Relaxed surfaces of Ca2SiZn5 (Amm2)

Miller indices refer to the conventional cell with roughly a = 6.7 Å, b = 4.3 Å, c = 10.4 Å. A slab's termination, or an adsorbate's site, needn't be the most stable one. Unless it was free, the lattice is the bulk crystal's, which may come from another functional.

A (211) slab (10 Ca, 5 Si and 25 Zn atoms), relaxed in r2SCAN with the first 12 atoms held:
40
Lattice="5.546 0 0 -2.3607 10.3527 0 0 0 26.5608" pbc="T T F"
Zn -1.917 9.057 11.262
Zn 2.04 6.979 11.351
Zn 3.515 4.288 12.643
Si 1.928 2.208 12.731
Ca -0.72 6.982 13.083
Zn -0.439 9.994 13.246
Zn 2.04 8.699 13.31
Ca 4.692 1.357 13.478
Zn 2.036 6.134 13.828
Zn 0.448 4.057 13.918
Zn 1.922 1.365 15.209
Si -2.025 9.637 15.297
Zn 1.096 10.036 7.698
Si -0.374 8.09 7.801
Ca 4.791 2.557 7.887
Ca 2.401 7.169 8.149
Zn -0.24 5.613 8.231
Zn 1.966 4.095 8.252
Zn 2.07 1.654 8.646
Zn -1.865 9.919 8.573
Si 3.533 5.121 10.083
Zn -0.44 7.254 10.173
Zn 0.401 1.26 10.647
Ca 0.867 9.913 10.553
Zn 3.517 2.588 10.684
Ca 0.732 4.281 10.953
Ca 3.233 4.073 15.611
Zn 0.45 5.771 15.861
Zn 3.546 7.085 15.852
Ca 0.738 8.757 15.984
Zn 4.431 1.107 16.408
Zn 0.417 3.242 16.539
Si 1.96 6.6 17.841
Zn 3.478 8.69 17.948
Zn 2.057 4.16 18.344
Ca 1.579 1.123 18.367
Zn 4.258 2.71 18.432
Ca -0.789 5.728 18.649
Zn 4.344 0.205 18.82
Zn 0.599 8.528 18.868

A (113) slab (10 Ca, 5 Si and 25 Zn atoms), relaxed in r2SCAN with the first 10 atoms held:
40
Lattice="8.0204 0 0 -3.3039 7.4279 0 0 0 26.5584" pbc="T T F"
Zn -1.488 7.328 11.628
Zn 0.3 4.644 12.457
Zn 7.625 0.109 13.012
Zn 5.414 1.501 13.158
Ca 2.514 2.371 13.235
Ca 5.423 4.755 13.332
Zn 2.525 5.634 13.403
Si 0.311 7.023 13.549
Zn -0.386 2.488 14.102
Zn -1.903 7.232 14.93
Zn 1.689 6.791 7.889
Zn 0.755 2.419 8.238
Ca 3.535 4.512 8.2
Ca -1.376 7.09 8.323
Zn 7.044 0.568 8.392
Si 4.639 1.764 8.542
Zn 6.418 3.387 8.524
Zn 0.62 4.783 9.045
Zn 2.585 2.058 10.039
Zn -1.499 4.977 10.494
Zn 4.32 6.32 10.619
Ca 1.415 7.22 10.818
Zn 4.776 3.025 10.932
Ca -0.316 2.15 10.953
Si 2.518 4.443 11.058
Zn 5.416 2.755 15.569
Ca 0.238 4.954 15.608
Zn 3.158 4.052 15.725
Ca 3.191 7.379 15.698
Zn 3.589 0.954 16.031
Si 1.332 2.154 16.061
Zn 5.393 5.165 16.561
Zn -0.732 2.504 17.508
Zn 3.166 5.502 17.945
Zn 0.789 6.566 18.124
Zn 1.443 3.78 18.192
Ca 1.209 0.106 18.361
Zn 6.118 0.477 18.542
Si -0.917 4.803 18.469
Ca 4.501 2.946 18.597

A (102) slab (6 Ca, 3 Si and 15 Zn atoms), relaxed in r2SCAN with the first 10 atoms held:
24
Lattice="4.2031 0 0 2.1015 8.5442 0 0 0 26.5387" pbc="T T F"
Ca 4.203 1.184 10.822
Ca 2.102 6.051 11.613
Zn 4.203 4.031 12.436
Si 2.102 2.473 12.538
Zn 4.203 8.368 12.527
Zn 4.203 1.942 14.005
Zn 2.102 7.84 13.995
Zn 4.203 6.284 14.093
Ca 2.102 4.267 14.925
Ca 2.102 0.59 15.717
Ca 4.203 2.746 7.425
Si 2.102 8.051 8.254
Zn 2.102 0.846 8.433
Zn 2.102 5.658 8.532
Zn 2.102 3.222 9.594
Zn 4.203 4.674 9.819
Zn 4.203 7.294 9.817
Si 4.203 5.834 16.525
Zn 2.102 7.182 16.813
Zn 4.203 3.486 17.354
Zn 4.203 0.98 17.983
Zn 2.102 2.379 18.226
Zn 2.102 4.974 18.22
Ca 4.203 7.352 19.081
